Relaxed structures: NiAl(110) on Ca-ended CaTiO3(010) (orthorhombic perovskite structure)

The metal film is strained to fit the substrate, and the learned potential PET-MAD placed it. DFT then relaxed the substrate's upper half and the film's two nearest planes, with the rest of the film rigid.

The substrate's slab alone (24 Ca, 72 O and 24 Ti atoms), relaxed in r2SCAN+rVV10:
120
Lattice="0 5.4347 0 -16.0515 0 0 0 0 33.5888" pbc="T T F"
O -14.542 1.164 5.5
O -9.192 1.164 5.5
O -3.841 1.164 5.5
O -14.884 3.881 5.5
O -9.534 3.881 5.5
O -4.183 3.881 5.5
Ti -15.95 0.08 5.876
Ti -10.6 0.08 5.876
Ti -5.249 0.08 5.876
Ti -13.477 2.798 5.876
Ti -8.126 2.798 5.876
Ti -2.776 2.798 5.876
O -11.909 1.426 6.039
O -6.558 1.426 6.039
O -1.208 1.426 6.039
O -12.167 4.143 6.039
O -6.817 4.143 6.039
O -1.466 4.143 6.039
Ca -13.281 0.173 7.539
Ca -7.931 0.173 7.539
Ca -2.58 0.173 7.539
Ca -10.795 2.89 7.539
Ca -5.445 2.89 7.539
Ca -0.094 2.89 7.539
O -13.813 2.638 7.677
O -8.463 2.638 7.677
O -3.112 2.638 7.677
O -15.614 5.356 7.677
O -10.263 5.356 7.677
O -4.913 5.356 7.677
O -11.827 1.592 9.255
O -6.476 1.592 9.255
O -1.126 1.592 9.255
O -12.25 4.309 9.255
O -6.899 4.309 9.255
O -1.549 4.309 9.255
Ti -13.361 2.648 9.607
Ti -8.011 2.648 9.607
Ti -2.66 2.648 9.607
Ti -10.715 5.365 9.607
Ti -5.365 5.365 9.607
Ti -0.014 5.365 9.607
O -14.506 1.175 9.913
O -9.155 1.175 9.913
O -3.805 1.175 9.913
O -14.921 3.892 9.913
O -9.571 3.892 9.913
O -4.22 3.892 9.913
O -11.115 0.103 11.477
O -5.764 0.103 11.477
O -0.414 0.103 11.477
Ca -16.006 2.489 11.477
Ca -10.655 2.489 11.477
Ca -5.304 2.489 11.477
O -12.963 2.82 11.477
O -7.612 2.82 11.477
O -2.262 2.82 11.477
Ca -13.422 5.206 11.477
Ca -8.072 5.206 11.477
Ca -2.721 5.206 11.477
O -14.494 1.139 13.071
O -9.143 1.139 13.071
O -3.793 1.139 13.071
O -14.934 3.856 13.071
O -9.584 3.856 13.071
O -4.233 3.856 13.071
Ti -16.047 0.015 13.394
Ti -10.696 0.015 13.394
Ti -5.346 0.015 13.394
Ti -13.381 2.733 13.394
Ti -8.031 2.733 13.394
Ti -2.68 2.733 13.394
O -11.819 1.578 13.683
O -6.469 1.578 13.683
O -1.118 1.578 13.683
O -12.258 4.295 13.683
O -6.907 4.295 13.683
O -1.557 4.295 13.683
Ca -13.341 0.229 15.25
Ca -7.991 0.229 15.25
Ca -2.64 0.229 15.25
Ca -10.735 2.947 15.249
Ca -5.385 2.947 15.249
Ca -0.034 2.947 15.249
O -13.774 2.621 15.282
O -8.423 2.621 15.282
O -3.073 2.621 15.282
O -15.653 5.338 15.281
O -10.303 5.338 15.281
O -4.952 5.338 15.281
O -11.78 1.634 16.924
O -6.43 1.634 16.924
O -1.079 1.634 16.924
O -12.295 4.351 16.924
O -6.944 4.351 16.924
O -1.594 4.351 16.924
Ti -13.376 2.663 17.243
Ti -8.026 2.663 17.243
Ti -2.675 2.663 17.243
Ti -10.699 5.38 17.243
Ti -5.349 5.38 17.243
Ti 0.002 5.38 17.243
O -14.453 1.104 17.474
O -9.102 1.104 17.474
O -3.752 1.104 17.474
O -14.973 3.821 17.474
O -9.622 3.821 17.474
O -4.272 3.821 17.474
Ca -10.785 2.448 18.904
Ca -5.434 2.448 18.904
Ca -0.084 2.448 18.904
Ca -13.29 5.166 18.904
Ca -7.94 5.166 18.904
Ca -2.589 5.166 18.904
O -11.046 0.133 19.094
O -5.696 0.133 19.094
O -0.345 0.133 19.094
O -13.03 2.85 19.094
O -7.679 2.85 19.094
O -2.329 2.85 19.094

The strained film alone (32 Al and 32 Ni atoms), relaxed in r2SCAN+rVV10:
64
Lattice="0 5.4347 0 -16.0515 0 0 0 0 33.5888" pbc="T T F"
Al -14.087 0.358 21.162
Al -10.074 0.358 21.162
Al -6.061 0.358 21.162
Al -2.048 0.358 21.162
Al -14.087 3.075 21.162
Al -10.074 3.075 21.162
Al -6.061 3.075 21.162
Al -2.048 3.075 21.162
Ni -12.08 1.717 21.381
Ni -8.068 1.717 21.381
Ni -4.055 1.717 21.381
Ni -0.042 1.717 21.381
Ni -12.08 4.434 21.381
Ni -8.068 4.434 21.381
Ni -4.055 4.434 21.381
Ni -0.042 4.434 21.381
Al -12.081 0.358 23.341
Al -8.069 0.358 23.341
Al -4.056 0.358 23.341
Al -0.043 0.358 23.341
Al -12.081 3.075 23.341
Al -8.069 3.075 23.341
Al -4.056 3.075 23.341
Al -0.043 3.075 23.341
Ni -14.088 1.717 23.352
Ni -10.075 1.717 23.352
Ni -6.062 1.717 23.352
Ni -2.049 1.717 23.352
Ni -14.088 4.434 23.352
Ni -10.075 4.434 23.352
Ni -6.062 4.434 23.352
Ni -2.049 4.434 23.352
Al -14.089 0.358 25.407
Al -10.076 0.358 25.407
Al -6.063 0.358 25.407
Al -2.05 0.358 25.407
Ni -12.083 1.717 25.407
Ni -8.07 1.717 25.407
Ni -4.057 1.717 25.407
Ni -0.044 1.717 25.407
Al -14.089 3.075 25.407
Al -10.076 3.075 25.407
Al -6.063 3.075 25.407
Al -2.05 3.075 25.407
Ni -12.083 4.434 25.407
Ni -8.07 4.434 25.407
Ni -4.057 4.434 25.407
Ni -0.044 4.434 25.407
Al -12.083 0.358 27.427
Al -8.07 0.358 27.427
Al -4.057 0.358 27.427
Al -0.044 0.358 27.427
Ni -14.089 1.717 27.427
Ni -10.076 1.717 27.427
Ni -6.063 1.717 27.427
Ni -2.05 1.717 27.427
Al -12.083 3.075 27.427
Al -8.07 3.075 27.427
Al -4.057 3.075 27.427
Al -0.044 3.075 27.427
Ni -14.089 4.434 27.427
Ni -10.076 4.434 27.427
Ni -6.063 4.434 27.427
Ni -2.05 4.434 27.427
